Relaxed structures: Hg0.6875Cd0.3125Te/Hg0.375Zn0.1875Cd0.4375Se0.125Te0.875 on CdTe(001)

Each layer is strained to the substrate's lattice, and an alloy is one quasirandom cell.

Bulk Hg0.375Zn0.1875Cd0.4375Se0.125Te0.875, strained in its (001) plane (7 Cd, 6 Hg, 2 Se, 14 Te and 3 Zn atoms), relaxed in r2SCAN+rVV10:
32
Lattice="9.232 0 0 0 9.232 0 0 0 12.4279" pbc="T T T"
Hg 0.07 4.554 0.644
Hg 0.078 0.063 0.672
Cd 4.563 4.608 0.707
Hg 4.55 9.227 0.739
Te 6.944 0.013 2.235
Te 6.941 4.603 2.222
Te 2.301 4.717 2.401
Te 2.293 9.152 2.414
Cd 6.914 6.92 3.85
Hg 2.309 2.316 3.924
Hg 6.91 2.312 3.869
Zn 2.29 6.945 3.895
Te 0.082 6.93 5.381
Te 4.511 6.947 5.401
Te 4.626 2.289 5.522
Te 9.209 2.3 5.501
Cd 0.052 4.653 7.04
Cd 4.546 4.644 7.059
Hg 0.018 9.194 7.081
Cd 4.659 9.208 7.143
Se 6.944 0.02 8.553
Te 6.929 4.607 8.574
Te 2.301 0.005 8.749
Te 2.284 4.59 8.758
Cd 6.919 7.032 10.014
Cd 7.037 2.21 10.107
Zn 2.293 6.92 10.097
Zn 2.203 2.285 10.185
Se 0.119 2.292 11.538
Te 4.52 2.29 11.526
Te 0.081 6.938 11.524
Te 4.52 6.928 11.522

A superlattice of the two layers (15 Cd, 29 Hg, 2 Se, 46 Te and 4 Zn atoms), relaxed in r2SCAN:
96
Lattice="9.232 0 0 0 9.232 0 0 0 38.2837" pbc="T T T"
Hg 4.609 4.682 0.83
Hg 0.02 9.185 0.834
Cd 4.603 9.167 0.82
Hg 0.017 4.66 0.851
Te 6.923 4.651 2.45
Te 6.92 9.201 2.433
Te 2.318 4.631 2.479
Te 2.319 9.223 2.47
Hg 6.92 2.306 4.035
Hg 2.315 2.308 4.088
Hg 2.313 6.93 4.115
Hg 6.924 6.932 4.118
Te 4.631 2.31 5.706
Te 9.221 2.309 5.691
Te 0.002 6.929 5.732
Te 4.619 6.925 5.742
Hg 0.001 0.017 7.343
Hg 0.002 4.605 7.338
Cd 4.62 4.606 7.344
Hg 4.62 0.014 7.352
Te 2.307 0.001 8.976
Te 6.929 0.005 8.982
Te 2.313 4.618 8.969
Te 6.922 4.618 8.972
Hg 2.314 2.31 10.604
Cd 6.924 2.316 10.593
Cd 2.307 6.921 10.603
Cd 6.925 6.923 10.596
Te 4.627 2.305 12.226
Te 9.228 2.311 12.215
Te 4.619 6.933 12.222
Te 9.229 6.928 12.221
Hg 9.224 4.613 13.85
Cd 4.623 0.003 13.858
Hg 9.22 0.01 13.854
Hg 4.623 4.617 13.855
Te 2.307 0.009 15.466
Te 6.92 0.022 15.498
Te 2.305 4.614 15.465
Te 6.925 4.604 15.492
Hg 2.314 2.312 17.1
Hg 2.295 6.927 17.084
Hg 6.927 6.926 17.101
Hg 6.906 2.317 17.167
Te 0.002 6.924 18.718
Te 4.604 6.913 18.706
Te 0.02 2.317 18.769
Te 4.583 2.31 18.782
Hg 0.053 4.638 20.391
Cd 4.575 4.642 20.38
Hg 0.029 9.217 20.374
Hg 4.581 9.194 20.371
Te 6.916 4.642 21.945
Te 6.917 9.22 21.95
Te 2.306 9.121 22.042
Te 2.319 4.741 22.079
Hg 6.893 2.318 23.529
Hg 2.299 2.298 23.551
Cd 6.878 6.929 23.594
Zn 2.306 6.952 23.584
Te 9.21 2.298 25.142
Te 0.089 6.932 25.051
Te 4.486 6.952 25.125
Te 4.604 2.285 25.175
Cd 0.057 4.643 26.692
Cd 4.536 4.623 26.732
Hg 0.041 9.202 26.731
Cd 4.654 9.23 26.824
Se 6.954 0.022 28.198
Te 6.931 4.603 28.223
Te 2.298 0.01 28.42
Te 2.275 4.582 28.423
Cd 7.038 2.206 29.746
Zn 2.288 6.915 29.743
Cd 6.913 7.035 29.654
Zn 2.203 2.285 29.848
Se 0.113 2.282 31.181
Te 4.522 2.283 31.169
Te 0.076 6.94 31.16
Te 4.517 6.93 31.161
Hg 0.098 0.056 32.742
Hg 0.069 4.549 32.69
Cd 4.576 4.605 32.759
Hg 4.538 9.224 32.812
Te 6.951 0.013 34.284
Te 6.95 4.593 34.271
Te 2.302 4.697 34.429
Te 2.293 9.145 34.502
Hg 6.919 2.305 35.917
Zn 2.284 6.894 35.932
Cd 6.947 6.915 35.875
Hg 2.31 2.333 35.995
Te 0.094 6.915 37.428
Te 4.524 6.922 37.381
Te 4.639 2.308 37.572
Te 9.21 2.313 37.566
